Relaxed structures from a DFT study of a vacancy of Se in free-standing monolayer GeSe (puckered)

They can include metastable forms and reference structures, such as a clean host or a free molecule. Learned potentials proposed many of the starting structures, and made any amorphous part.

A slab (Ge50Se49, charge -2), relaxed in r2SCAN+rVV10:
99
Lattice="18.8253 0 0 0 23.1651 0 0 0 19" pbc="T T F"
Ge 15.019 22.772 8.017
Ge 15.109 4.542 8.071
Ge 11.318 4.606 8.094
Ge 11.226 18.32 8.135
Ge 11.278 22.998 8.134
Se 16.963 2.791 8.151
Se 13.182 2.86 8.177
Ge 0.055 4.471 8.173
Ge 7.534 4.654 8.183
Ge 3.719 9.234 8.226
Ge 18.813 9.237 8.206
Ge 7.514 9.299 8.212
Ge 11.336 9.32 8.171
Ge 15.087 9.27 8.161
Ge 7.477 13.821 8.205
Ge 0.008 13.942 8.247
Ge 3.73 13.856 8.249
Ge 15.101 14.037 8.224
Se 13.118 16.685 8.207
Ge 7.497 18.381 8.179
Ge 7.488 23.101 8.195
Ge 3.767 0.055 8.304
Se 9.415 2.913 8.267
Ge 3.682 4.532 8.26
Se 5.628 7.535 8.324
Se 16.94 7.516 8.31
Se 9.443 7.602 8.291
Se 13.201 7.559 8.287
Se 5.57 12.085 8.338
Se 9.401 12.148 8.268
Se 13.239 12.295 8.304
Ge 11.31 14.01 8.25
Se 9.308 16.603 8.308
Se 5.598 16.706 8.322
Ge 3.775 18.529 8.291
Se 16.854 21.085 8.334
Se 13.036 21.176 8.306
Se 9.344 21.359 8.315
Se 5.67 2.926 8.372
Se 1.844 7.497 8.352
Se 1.84 12.153 8.365
Se 16.948 12.237 8.357
Se 1.899 16.824 8.445
Se 17.053 17.02 8.359
Ge 0.127 18.704 8.361
Ge 15.198 18.838 8.368
Se 5.606 21.402 8.385
Se 1.644 21.855 8.527
Se 1.879 2.755 8.554
Ge 0.222 0.053 10.225
Se 15.027 0.415 10.402
Ge 17.153 1.805 10.436
Se 15.078 5.111 10.527
Se 11.331 5.201 10.547
Se 11.317 0.548 10.551
Se 7.579 0.595 10.633
Ge 13.255 2.215 10.613
Se 18.777 5.12 10.606
Se 7.574 5.273 10.627
Se 11.343 9.927 10.611
Se 15.06 9.88 10.602
Se 11.165 18.922 10.603
Se 7.511 19.002 10.621
Ge 9.472 2.29 10.714
Se 3.759 5.209 10.678
Ge 16.926 6.848 10.744
Ge 13.241 6.875 10.714
Ge 9.479 6.97 10.727
Se 3.712 9.795 10.678
Se 7.535 9.839 10.657
Se 18.782 9.835 10.655
Ge 9.427 11.643 10.71
Ge 13.215 11.661 10.735
Se 3.738 14.427 10.703
Se 7.448 14.353 10.659
Se 11.271 14.417 10.697
Se 18.816 14.53 10.685
Se 15.108 14.652 10.657
Ge 13.208 16.409 10.66
Se 3.797 19.092 10.699
Se 3.907 0.589 10.762
Ge 5.73 2.346 10.828
Ge 1.818 6.866 10.793
Ge 5.637 6.96 10.77
Ge 1.845 11.543 10.806
Ge 5.616 11.526 10.787
Ge 16.931 11.598 10.783
Ge 5.622 16.149 10.78
Ge 9.365 16.07 10.775
Ge 16.983 16.364 10.781
Se 14.929 18.908 10.814
Se 0.074 19.282 10.818
Ge 13.095 20.599 10.797
Ge 5.656 20.747 10.823
Ge 9.378 20.697 10.756
Ge 17.296 21.267 10.786
Ge 1.902 16.206 10.865
Ge 1.84 21.07 10.918
Ge 1.792 1.947 10.983

A slab (Ge50Se49, charge +2), relaxed in HSE06:
99
Lattice="18.9911 0 0 0 23.0254 0 0 0 19" pbc="T T F"
Se 1.851 21.258 7.859
Ge 3.844 23.005 7.95
Se 1.829 2.85 8.025
Ge 7.662 0.023 8.144
Ge 3.781 4.572 8.057
Ge 7.578 4.561 8.136
Ge 18.976 4.662 8.1
Ge 3.819 9.204 8.138
Ge 18.921 18.233 8.11
Se 5.655 2.811 8.166
Ge 11.359 4.6 8.221
Se 1.905 7.488 8.226
Ge 7.575 9.139 8.173
Ge 11.39 9.082 8.236
Ge 15.172 9.135 8.221
Ge 18.968 9.193 8.183
Ge 3.811 13.732 8.169
Ge 18.972 13.725 8.197
Ge 7.627 13.761 8.222
Ge 3.746 18.411 8.19
Se 5.72 21.305 8.192
Ge 11.467 0.066 8.304
Se 9.485 2.839 8.302
Se 13.294 2.859 8.348
Se 17.134 2.87 8.348
Ge 15.182 4.595 8.27
Se 13.31 7.319 8.333
Se 5.673 7.41 8.26
Se 9.475 7.376 8.275
Se 17.075 7.421 8.325
Se 1.898 12.005 8.299
Se 5.739 12.031 8.316
Se 17.055 12.013 8.347
Ge 15.144 13.739 8.266
Ge 11.378 13.757 8.26
Se 17.038 16.54 8.349
Se 1.899 16.625 8.328
Ge 15.219 18.376 8.26
Ge 7.593 18.506 8.271
Ge 11.426 18.496 8.304
Se 9.501 12.007 8.405
Se 13.247 12.008 8.413
Se 13.304 16.72 8.441
Se 5.668 16.767 8.413
Se 9.504 16.798 8.445
Se 9.56 21.329 8.364
Ge 15.288 0.29 8.548
Se 13.471 21.473 8.543
Se 17.351 21.627 8.806
Ge 0.497 22.679 9.373
Ge 1.552 1.97 10.316
Ge 1.711 20.601 10.306
Se 3.622 0.521 10.423
Se 3.737 5.064 10.524
Se 7.501 0.577 10.609
Ge 5.575 2.307 10.621
Se 7.522 5.081 10.604
Se 0.086 5.184 10.57
Se 3.813 9.726 10.615
Se 7.576 9.658 10.649
Se 3.81 14.29 10.638
Se 0.016 18.853 10.603
Se 11.335 5.154 10.698
Ge 5.624 6.807 10.716
Ge 1.961 6.92 10.678
Ge 9.384 6.865 10.742
Se 11.385 9.601 10.713
Se 0.004 9.706 10.654
Se 15.179 9.687 10.682
Se 0.007 14.273 10.67
Se 15.17 14.304 10.736
Se 7.588 14.39 10.683
Se 11.371 14.384 10.714
Se 15.245 18.986 10.738
Se 7.529 19.143 10.716
Se 3.658 19.209 10.655
Ge 5.699 20.94 10.68
Se 11.351 0.633 10.759
Ge 9.406 2.325 10.779
Ge 16.872 2.852 10.833
Se 15.268 5.046 10.79
Ge 13.212 6.868 10.782
Ge 17.173 6.881 10.785
Ge 1.91 11.447 10.765
Ge 5.708 11.439 10.777
Ge 17.084 11.429 10.806
Ge 1.904 15.99 10.805
Ge 17.089 15.991 10.821
Se 11.432 19.094 10.762
Ge 9.508 20.831 10.838
Ge 13.133 2.486 10.852
Ge 9.48 11.358 10.85
Ge 13.264 11.385 10.861
Ge 5.668 16.058 10.851
Ge 9.486 16.127 10.884
Ge 13.289 16.072 10.895
Se 15.194 0.939 10.965
Ge 13.357 20.772 10.963
Ge 17.158 20.563 11.141

A slab (Ge50Se49, charge +1, net moment 1 μB), relaxed in HSE06:
99
Lattice="18.9911 0 0 0 23.0254 0 0 0 19" pbc="T T F"
Se 1.885 2.962 7.964
Ge 3.801 22.823 7.983
Ge 3.818 4.651 8.091
Ge 18.979 4.673 8.065
Se 5.651 2.848 8.177
Ge 7.57 4.567 8.155
Ge 11.326 4.6 8.233
Ge 3.82 9.236 8.233
Se 1.904 21.06 8.156
Ge 0.235 22.915 8.194
Ge 7.587 22.956 8.176
Se 9.46 2.832 8.313
Se 17.139 2.839 8.262
Se 13.252 2.87 8.32
Ge 15.17 4.569 8.251
Se 1.909 7.504 8.287
Se 5.696 7.478 8.335
Ge 11.413 9.094 8.32
Ge 15.184 9.129 8.305
Ge 7.597 9.2 8.276
Ge 18.969 9.202 8.266
Ge 7.658 13.744 8.332
Ge 3.813 13.76 8.299
Ge 18.973 13.75 8.318
Ge 3.815 18.298 8.263
Ge 18.96 18.276 8.257
Ge 7.624 18.378 8.312
Ge 15.231 18.367 8.328
Se 5.709 21.175 8.299
Ge 11.416 23.02 8.273
Ge 15.253 0.152 8.376
Se 13.326 7.313 8.391
Se 9.48 7.42 8.352
Se 17.086 7.425 8.388
Se 1.898 12.029 8.407
Se 5.738 12.041 8.412
Se 17.069 12.016 8.443
Ge 11.415 13.735 8.353
Ge 15.165 13.738 8.36
Se 1.893 16.584 8.408
Se 5.736 16.609 8.442
Ge 11.438 18.432 8.356
Se 9.517 21.266 8.386
Se 9.542 11.981 8.479
Se 13.281 11.991 8.495
Se 17.06 16.563 8.461
Se 9.549 16.695 8.495
Se 13.325 16.689 8.516
Se 13.4 21.378 8.486
Se 17.224 21.505 8.627
Ge 1.31 1.648 9.996
Se 3.553 0.541 10.389
Se 7.455 0.563 10.613
Ge 5.503 2.292 10.615
Se 0.093 5.111 10.553
Se 3.769 5.096 10.563
Se 7.529 5.086 10.627
Se 11.329 0.593 10.717
Ge 16.894 2.727 10.731
Se 11.335 5.125 10.716
Ge 1.939 6.882 10.724
Se 0.007 9.7 10.736
Se 3.81 9.729 10.71
Se 0.019 18.893 10.71
Se 3.78 18.951 10.709
Ge 1.888 20.65 10.683
Se 15.186 0.843 10.805
Ge 9.369 2.283 10.777
Ge 13.142 2.412 10.806
Se 15.282 4.971 10.77
Ge 5.648 6.828 10.778
Ge 9.398 6.848 10.802
Ge 13.245 6.798 10.824
Ge 17.185 6.794 10.825
Se 11.415 9.59 10.794
Se 7.594 9.69 10.752
Se 15.197 9.663 10.766
Se 0.005 14.294 10.783
Se 3.815 14.305 10.761
Se 7.636 14.325 10.789
Se 11.411 14.346 10.806
Se 15.183 14.299 10.823
Se 7.587 19.013 10.756
Se 15.257 19.024 10.784
Se 11.434 19.065 10.801
Ge 5.671 20.715 10.788
Ge 1.905 11.45 10.861
Ge 9.522 11.366 10.925
Ge 13.291 11.367 10.939
Ge 17.089 11.417 10.893
Ge 5.709 11.454 10.867
Ge 1.906 16.027 10.88
Ge 5.719 16.038 10.899
Ge 17.091 16.018 10.925
Ge 9.521 16.076 10.945
Ge 9.49 20.765 10.859
Ge 13.348 20.774 10.932
Ge 13.312 16.058 10.968
Ge 17.191 20.65 11.036

A slab (Ge50Se49, charge +1, net moment 1 μB), relaxed in HSE06:
99
Lattice="18.9911 0 0 0 23.0254 0 0 0 19" pbc="T T F"
Se 17.143 2.87 7.991
Ge 15.21 4.586 8.009
Ge 18.985 4.667 8.013
Ge 11.435 4.572 8.089
Se 17.072 7.538 8.15
Ge 7.587 9.131 8.147
Ge 0.009 9.235 8.103
Ge 3.801 9.163 8.131
Ge 11.409 9.215 8.098
Ge 15.166 9.266 8.067
Ge 15.169 13.822 8.142
Ge 15.205 22.926 8.12
Se 13.343 2.83 8.179
Ge 3.822 4.619 8.189
Ge 7.665 4.626 8.159
Se 5.669 7.354 8.24
Se 9.517 7.447 8.196
Se 1.896 7.454 8.234
Se 13.307 7.488 8.188
Se 13.246 12.102 8.228
Se 17.083 12.086 8.232
Ge 0.007 13.809 8.168
Ge 3.81 13.786 8.19
Ge 7.565 13.776 8.167
Ge 11.325 13.803 8.156
Ge 0.003 18.362 8.245
Ge 11.345 18.446 8.225
Ge 11.406 23.003 8.213
Ge 7.565 0.055 8.284
Se 1.866 2.897 8.251
Se 5.731 2.903 8.29
Se 9.53 2.86 8.285
Se 5.694 12.033 8.298
Se 9.443 12.024 8.279
Se 1.907 12.064 8.264
Se 13.235 16.672 8.284
Se 17.083 16.658 8.33
Ge 15.162 18.385 8.261
Ge 3.735 18.456 8.282
Ge 7.527 18.5 8.263
Se 17.105 21.198 8.3
Ge 3.724 0.261 8.436
Se 1.905 16.648 8.372
Se 5.641 16.755 8.376
Se 9.417 16.76 8.35
Se 13.295 21.249 8.368
Se 9.461 21.322 8.392
Se 5.559 21.464 8.499
Se 1.698 21.642 8.627
Ge 18.637 22.608 9.631
Ge 17.525 1.98 10.275
Se 15.392 0.626 10.531
Se 15.24 5.143 10.466
Se 11.463 5.163 10.542
Se 18.901 5.218 10.482
Se 15.169 9.794 10.537
Se 11.505 0.625 10.648
Ge 13.428 2.369 10.647
Se 7.659 5.222 10.626
Ge 13.36 6.885 10.642
Ge 17.037 6.965 10.6
Se 7.577 9.646 10.617
Se 3.788 9.718 10.587
Se 11.397 9.741 10.567
Se 18.973 9.756 10.569
Se 15.152 14.338 10.611
Se 18.979 14.311 10.643
Se 7.561 14.366 10.624
Se 11.335 14.359 10.615
Se 7.653 0.665 10.725
Ge 2.123 2.863 10.726
Se 3.717 5.08 10.703
Ge 1.812 6.907 10.69
Ge 5.766 6.912 10.686
Ge 9.6 6.938 10.662
Ge 5.695 11.423 10.746
Ge 9.474 11.424 10.727
Ge 1.893 11.472 10.714
Ge 13.272 11.516 10.684
Ge 17.075 11.509 10.686
Se 3.802 14.316 10.66
Ge 13.252 16.084 10.735
Se 15.131 18.856 10.732
Se 18.972 18.892 10.73
Se 3.73 19.033 10.745
Se 11.36 18.987 10.697
Se 7.531 19.063 10.729
Ge 9.604 2.356 10.765
Ge 5.863 2.507 10.787
Ge 1.894 16.029 10.817
Ge 17.069 16.041 10.782
Ge 5.666 16.082 10.817
Ge 9.447 16.099 10.789
Ge 17.089 20.584 10.815
Ge 13.286 20.666 10.833
Ge 9.473 20.752 10.846
Se 3.804 0.958 10.857
Ge 5.626 20.776 10.923
Ge 1.781 20.693 11.009

A slab (Ge50Se49), relaxed in HSE06:
99
Lattice="18.9911 0 0 0 23.0254 0 0 0 19" pbc="T T F"
Ge 15.253 22.651 7.782
Se 17.089 2.939 7.921
Se 17.043 20.903 7.907
Ge 15.16 4.644 7.987
Ge 11.382 22.907 8.036
Se 13.315 2.854 8.075
Ge 11.407 4.577 8.06
Ge 7.559 9.105 8.135
Ge 0.013 9.171 8.131
Ge 11.392 9.183 8.095
Ge 15.198 9.193 8.066
Ge 7.558 13.746 8.15
Ge 0.01 13.775 8.105
Ge 11.361 13.817 8.133
Ge 15.19 13.81 8.064
Ge 11.368 18.315 8.117
Ge 0.08 18.404 8.121
Ge 15.253 18.528 8.087
Se 13.211 21.109 8.128
Se 9.493 2.867 8.237
Ge 0.057 4.531 8.161
Ge 7.609 4.621 8.217
Se 9.501 7.423 8.219
Se 13.298 7.461 8.191
Se 17.096 7.452 8.211
Ge 3.781 9.137 8.175
Se 1.895 12.025 8.247
Se 9.466 12.035 8.223
Se 13.277 12.089 8.18
Se 17.091 12.059 8.198
Ge 3.803 13.741 8.163
Se 13.266 16.633 8.216
Se 17.142 16.741 8.164
Ge 3.761 18.372 8.178
Ge 7.566 18.36 8.179
Ge 7.58 22.992 8.208
Se 5.645 7.345 8.273
Se 1.895 7.422 8.308
Se 5.687 11.989 8.276
Se 1.94 16.591 8.265
Se 9.429 16.605 8.276
Se 5.644 16.66 8.305
Se 9.441 21.235 8.272
Ge 3.833 0.098 8.431
Se 5.69 2.87 8.423
Ge 3.729 4.458 8.412
Se 5.641 21.296 8.4
Se 1.699 2.595 8.668
Se 1.662 21.739 8.662
Ge 0.497 0.583 9.845
Se 15.318 0.405 10.22
Ge 17.285 1.971 10.194
Ge 17.128 20.74 10.356
Se 11.493 0.523 10.471
Ge 13.455 2.191 10.494
Se 11.45 5.121 10.524
Se 15.213 5.091 10.467
Se 11.407 9.76 10.547
Se 15.178 9.772 10.517
Se 15.202 14.383 10.513
Se 18.912 5.145 10.593
Ge 13.345 6.84 10.642
Se 3.778 9.719 10.624
Se 7.591 9.668 10.585
Se 18.96 9.75 10.58
Ge 13.294 11.515 10.632
Se 3.787 14.285 10.626
Se 7.554 14.311 10.612
Se 11.366 14.308 10.599
Se 18.963 14.353 10.557
Ge 13.273 16.096 10.641
Ge 17.085 16.128 10.62
Se 0.003 18.928 10.579
Se 7.581 18.92 10.638
Se 11.379 18.913 10.579
Se 3.739 18.98 10.643
Se 15.225 18.98 10.574
Ge 13.28 20.659 10.612
Se 7.7 0.569 10.658
Ge 9.626 2.274 10.684
Se 7.644 5.185 10.665
Ge 5.707 6.894 10.749
Ge 9.579 6.889 10.682
Ge 17.042 6.878 10.667
Ge 5.702 11.424 10.727
Ge 1.878 11.466 10.704
Ge 9.483 11.451 10.669
Ge 17.069 11.503 10.654
Ge 1.894 16.041 10.713
Ge 9.468 16.036 10.727
Ge 9.497 20.643 10.73
Se 3.77 5.146 10.782
Ge 1.823 6.873 10.767
Ge 5.664 16.028 10.757
Ge 5.694 20.652 10.828
Se 4.017 0.575 10.905
Ge 5.868 2.336 10.898
Ge 1.843 20.639 10.97
Ge 2.022 2.047 11.218

A slab (Ge50Se49), relaxed in HSE06:
99
Lattice="18.9911 0 0 0 23.0254 0 0 0 19" pbc="T T F"
Ge 0.229 22.708 7.717
Se 1.754 3.011 8.095
Ge 18.93 4.779 8.189
Se 1.976 20.954 8.15
Ge 3.713 22.865 8.21
Se 5.592 2.851 8.429
Ge 3.733 4.627 8.366
Ge 18.969 18.255 8.391
Ge 7.565 0.03 8.455
Ge 11.445 0.046 8.512
Ge 15.343 0.072 8.457
Se 17.177 2.952 8.516
Ge 7.565 4.551 8.487
Ge 11.409 4.552 8.544
Ge 15.188 4.611 8.501
Ge 3.838 18.307 8.479
Ge 15.211 18.413 8.527
Se 9.48 2.824 8.577
Se 13.34 2.838 8.606
Se 1.891 7.56 8.633
Ge 7.607 9.161 8.639
Ge 3.826 9.252 8.597
Ge 15.125 9.252 8.643
Ge 18.963 9.295 8.593
Ge 3.836 13.798 8.627
Ge 18.973 13.799 8.612
Se 1.928 16.572 8.609
Se 17.029 16.571 8.639
Ge 7.607 18.441 8.598
Ge 11.411 18.507 8.625
Se 5.68 21.286 8.552
Se 17.241 21.336 8.555
Se 9.495 21.354 8.616
Se 13.387 21.371 8.602
Se 9.471 7.389 8.746
Se 13.277 7.445 8.734
Se 5.686 7.463 8.69
Se 17.049 7.566 8.666
Ge 11.358 9.144 8.665
Se 1.909 12.081 8.731
Ge 7.633 13.806 8.692
Ge 11.376 13.8 8.695
Ge 15.132 13.792 8.657
Se 5.759 16.636 8.743
Se 13.239 12.047 8.828
Se 5.743 12.07 8.786
Se 9.505 12.059 8.845
Se 17.05 12.075 8.753
Se 13.286 16.748 8.777
Se 9.523 16.759 8.799
Ge 0.898 1.28 9.674
Se 3.215 0.6 10.577
Se 0.013 5.129 10.709
Ge 1.828 20.718 10.665
Ge 5.349 2.266 10.839
Se 3.72 5.057 10.846
Se 0.022 18.896 10.805
Se 7.422 0.62 10.891
Se 15.487 0.649 10.877
Ge 17.725 2.439 10.899
Se 3.743 19.038 10.9
Se 11.438 0.583 10.964
Ge 9.447 2.272 11.032
Se 7.512 4.996 10.965
Se 11.391 5.043 11.017
Se 15.231 5.095 10.963
Ge 1.893 6.85 11.038
Se 7.561 19.128 11.021
Se 15.289 19.122 10.953
Se 11.436 19.185 11.043
Ge 5.621 20.803 11.024
Ge 17.249 20.759 11.004
Ge 13.487 2.249 11.06
Ge 5.63 6.754 11.109
Ge 17.122 6.843 11.076
Se 7.584 9.698 11.102
Se 11.371 9.671 11.13
Se 15.174 9.747 11.111
Se 3.796 9.758 11.064
Se 18.984 9.782 11.061
Se 3.811 14.38 11.073
Se 7.625 14.417 11.139
Se 11.396 14.446 11.135
Se 15.166 14.394 11.099
Se 18.986 14.387 11.055
Ge 1.905 16.121 11.096
Ge 17.08 16.127 11.116
Ge 9.491 20.882 11.086
Ge 13.396 20.897 11.064
Ge 9.446 6.727 11.173
Ge 13.298 6.793 11.166
Ge 1.903 11.509 11.182
Ge 5.711 11.464 11.229
Ge 17.071 11.501 11.206
Ge 5.705 16.125 11.203
Ge 13.302 16.164 11.231
Ge 9.485 11.414 11.283
Ge 13.249 11.44 11.272
Ge 9.503 16.179 11.25

A slab (Ge50Se49, charge -1, net moment 1 μB), relaxed in HSE06:
99
Lattice="18.9911 0 0 0 23.0254 0 0 0 19" pbc="T T F"
Ge 0.083 22.772 7.836
Se 1.985 21.115 8.146
Ge 0.023 18.336 8.294
Se 17.133 21.179 8.327
Ge 15.294 22.987 8.274
Ge 0.012 4.602 8.369
Ge 15.126 4.739 8.413
Ge 11.455 18.343 8.389
Ge 15.23 18.33 8.353
Ge 3.841 18.447 8.417
Se 5.79 21.208 8.385
Se 13.371 21.274 8.43
Ge 7.68 22.947 8.375
Ge 3.856 22.96 8.398
Ge 11.465 22.99 8.354
Se 13.303 2.914 8.513
Se 17.016 3.037 8.46
Ge 11.363 4.591 8.479
Ge 0.031 9.214 8.537
Ge 15.168 9.259 8.533
Ge 0.033 13.78 8.476
Ge 3.832 13.814 8.512
Ge 7.594 13.844 8.55
Ge 11.381 13.806 8.534
Ge 15.194 13.76 8.485
Se 9.552 16.632 8.54
Se 13.345 16.599 8.543
Se 17.105 16.583 8.469
Se 1.96 16.664 8.498
Ge 7.654 18.424 8.453
Se 9.595 21.231 8.464
Se 9.469 2.844 8.568
Ge 3.595 4.311 8.648
Ge 7.488 4.498 8.551
Se 13.241 7.538 8.628
Se 17.079 7.533 8.614
Ge 7.532 9.117 8.571
Ge 3.815 9.164 8.571
Ge 11.31 9.213 8.559
Se 13.271 12.042 8.63
Se 17.119 12.046 8.611
Se 1.94 12.069 8.638
Se 5.732 16.706 8.582
Se 1.615 2.663 8.664
Se 5.607 2.722 8.662
Se 5.651 7.378 8.724
Se 9.444 7.423 8.692
Se 1.921 7.47 8.679
Se 5.722 12.092 8.683
Se 9.468 12.096 8.677
Ge 0.337 0.938 10.071
Ge 1.827 20.854 10.624
Se 15.367 0.538 10.712
Se 0.021 18.955 10.71
Se 7.682 0.407 10.848
Se 11.496 0.521 10.809
Se 11.499 18.969 10.82
Se 15.276 18.998 10.792
Se 3.748 19.136 10.84
Ge 17.18 20.718 10.786
Se 3.801 0.197 10.859
Ge 13.439 2.224 10.934
Ge 17.266 2.35 10.868
Se 11.389 5.117 10.944
Se 18.943 5.147 10.856
Se 15.161 5.202 10.886
Se 0.034 14.412 10.908
Se 3.819 14.446 10.944
Se 15.226 14.359 10.925
Ge 17.114 16.126 10.943
Se 7.655 18.999 10.868
Ge 9.56 20.681 10.932
Ge 13.376 20.722 10.889
Ge 5.653 20.883 10.879
Ge 9.536 2.186 10.994
Se 3.72 5.016 11.048
Se 7.551 5.032 11.006
Se 0.015 9.785 10.989
Se 3.806 9.785 11.016
Se 7.571 9.755 11.01
Se 11.356 9.784 11.01
Se 15.187 9.794 10.991
Se 11.413 14.405 10.973
Se 7.611 14.475 10.987
Ge 13.335 16.106 11.012
Ge 1.918 16.174 10.967
Ge 5.711 16.206 11.038
Ge 9.529 16.196 11.012
Ge 5.599 1.941 11.077
Ge 1.866 6.807 11.116
Ge 9.446 6.784 11.128
Ge 13.264 6.898 11.067
Ge 17.09 6.896 11.053
Ge 1.914 11.517 11.096
Ge 5.701 11.507 11.132
Ge 9.456 11.503 11.124
Ge 13.272 11.516 11.086
Ge 17.104 11.516 11.073
Ge 5.625 6.73 11.164

A slab (Ge50Se49, charge -1, net moment 1 μB), relaxed in HSE06:
99
Lattice="18.9911 0 0 0 23.0254 0 0 0 19" pbc="T T F"
Ge 15.193 22.674 7.96
Se 17.142 2.766 8.131
Ge 15.253 4.516 8.108
Se 17.013 20.947 8.08
Ge 11.36 22.892 8.128
Se 13.322 2.821 8.188
Ge 0.076 4.465 8.225
Ge 7.592 4.61 8.244
Ge 11.429 4.57 8.152
Ge 0.004 9.183 8.247
Ge 11.426 9.206 8.221
Ge 15.215 9.196 8.206
Ge 0.004 13.822 8.248
Ge 15.204 13.872 8.219
Ge 7.557 18.344 8.246
Ge 11.354 18.287 8.202
Ge 15.265 18.612 8.249
Se 13.175 21.089 8.236
Ge 7.561 22.971 8.232
Se 9.501 2.877 8.286
Ge 3.742 4.514 8.317
Se 9.524 7.479 8.338
Se 13.321 7.466 8.321
Se 17.1 7.459 8.338
Ge 3.777 9.185 8.282
Ge 7.599 9.202 8.264
Se 17.093 12.106 8.345
Se 13.304 12.151 8.33
Ge 3.787 13.772 8.284
Ge 7.556 13.781 8.281
Ge 11.388 13.885 8.279
Se 9.412 16.572 8.348
Se 13.258 16.627 8.289
Se 17.145 16.81 8.299
Ge 3.765 18.425 8.295
Ge 0.07 18.491 8.265
Se 9.433 21.218 8.333
Ge 3.775 0.069 8.381
Se 5.715 2.869 8.414
Se 1.889 7.447 8.386
Se 5.693 7.468 8.369
Se 5.67 12.019 8.388
Se 1.88 12.061 8.379
Se 9.484 12.093 8.351
Se 1.919 16.664 8.395
Se 5.632 16.661 8.378
Se 5.642 21.274 8.394
Se 1.911 2.737 8.587
Se 1.631 21.713 8.586
Ge 0.315 0.129 10.253
Se 15.219 0.363 10.404
Ge 17.303 1.788 10.408
Ge 17.169 20.868 10.535
Se 11.436 0.525 10.559
Ge 13.398 2.178 10.615
Se 15.234 5.048 10.572
Se 11.45 5.111 10.614
Se 7.658 0.564 10.676
Ge 9.567 2.273 10.731
Se 18.956 5.086 10.66
Se 3.806 5.167 10.739
Se 7.638 5.19 10.695
Se 3.77 9.74 10.737
Se 7.616 9.747 10.716
Se 11.428 9.803 10.667
Se 15.19 9.793 10.651
Se 18.962 9.766 10.697
Se 3.774 14.334 10.738
Se 7.534 14.335 10.736
Se 11.375 14.367 10.737
Se 18.964 14.413 10.691
Se 15.215 14.461 10.659
Ge 13.283 16.184 10.726
Ge 17.09 16.204 10.747
Se 7.565 18.92 10.695
Se 11.335 18.873 10.664
Se 0.001 19.04 10.718
Se 3.753 19.027 10.733
Se 15.18 18.979 10.722
Ge 13.243 20.62 10.724
Se 3.946 0.554 10.839
Ge 1.852 6.834 10.832
Ge 13.37 6.801 10.755
Ge 17.084 6.808 10.776
Ge 5.703 6.905 10.821
Ge 9.568 6.877 10.781
Ge 1.872 11.482 10.83
Ge 5.691 11.46 10.838
Ge 9.511 11.517 10.791
Ge 13.314 11.545 10.772
Ge 17.08 11.519 10.791
Ge 1.895 16.1 10.834
Ge 5.653 16.079 10.835
Ge 9.456 16.068 10.81
Ge 9.475 20.623 10.788
Ge 5.687 20.688 10.834
Ge 5.791 2.313 10.874
Ge 1.803 20.801 10.933
Ge 1.891 2.01 11.04

A slab (Ge50Se49, charge -2), relaxed in HSE06:
99
Lattice="18.9911 0 0 0 23.0254 0 0 0 19" pbc="T T F"
Ge 15.156 22.61 8.009
Se 17.11 2.813 8.134
Ge 11.416 4.606 8.119
Ge 15.235 4.557 8.093
Ge 11.315 18.17 8.124
Ge 11.38 22.863 8.126
Se 13.299 2.863 8.172
Ge 0.061 4.48 8.199
Ge 7.593 4.646 8.212
Ge 15.214 9.238 8.196
Ge 18.975 9.198 8.239
Ge 11.426 9.292 8.21
Ge 7.539 13.716 8.223
Ge 15.234 13.963 8.243
Se 13.206 16.522 8.185
Ge 7.566 18.251 8.171
Ge 7.554 22.979 8.197
Ge 3.782 0.072 8.312
Se 9.497 2.907 8.264
Ge 3.713 4.535 8.296
Se 5.677 7.497 8.336
Se 13.311 7.529 8.301
Se 17.082 7.48 8.32
Se 9.525 7.568 8.309
Ge 3.751 9.192 8.265
Ge 7.582 9.273 8.257
Se 5.61 11.98 8.34
Se 9.471 12.05 8.26
Se 13.36 12.224 8.307
Ge 3.764 13.756 8.266
Ge 0.014 13.855 8.266
Ge 11.416 13.948 8.284
Se 9.379 16.459 8.294
Se 5.653 16.575 8.309
Se 17.222 16.896 8.334
Ge 3.827 18.4 8.28
Ge 0.141 18.579 8.35
Ge 15.362 18.725 8.348
Se 16.994 20.909 8.348
Se 13.149 21.023 8.279
Se 9.426 21.228 8.292
Se 5.712 2.914 8.379
Se 1.854 7.455 8.361
Se 1.854 12.058 8.371
Se 17.099 12.158 8.361
Se 1.932 16.699 8.42
Se 5.652 21.282 8.36
Se 1.647 21.718 8.514
Se 1.898 2.756 8.571
Ge 0.227 0.05 10.193
Se 15.169 0.402 10.383
Ge 17.303 1.801 10.403
Se 11.422 0.539 10.542
Se 7.646 0.589 10.636
Ge 13.379 2.205 10.599
Se 15.203 5.093 10.553
Se 18.935 5.103 10.634
Se 11.43 5.172 10.574
Se 15.191 9.83 10.637
Se 11.442 9.886 10.649
Ge 13.348 16.345 10.644
Se 11.255 18.779 10.591
Se 7.579 18.876 10.609
Ge 9.559 2.285 10.704
Se 3.792 5.194 10.714
Se 7.639 5.242 10.656
Ge 9.557 6.941 10.742
Ge 13.35 6.856 10.726
Se 3.737 9.724 10.721
Se 7.597 9.779 10.704
Se 18.942 9.773 10.692
Ge 9.511 11.61 10.708
Ge 13.327 11.619 10.742
Se 7.502 14.236 10.681
Se 3.773 14.325 10.718
Se 11.348 14.291 10.735
Se 0.001 14.439 10.703
Se 15.253 14.572 10.676
Se 3.847 18.962 10.689
Ge 9.46 20.57 10.729
Se 3.93 0.568 10.772
Ge 5.771 2.333 10.828
Ge 1.831 6.849 10.804
Ge 17.07 6.829 10.755
Ge 5.689 6.945 10.781
Ge 1.859 11.476 10.818
Ge 5.663 11.459 10.797
Ge 17.08 11.544 10.792
Ge 9.441 15.948 10.77
Ge 5.673 16.044 10.772
Ge 1.931 16.112 10.848
Ge 17.145 16.276 10.765
Se 15.037 18.737 10.794
Se 0.094 19.131 10.813
Ge 13.198 20.45 10.765
Ge 5.711 20.628 10.794
Ge 17.485 21.125 10.798
Ge 1.865 20.921 10.899
Ge 1.809 1.934 10.991
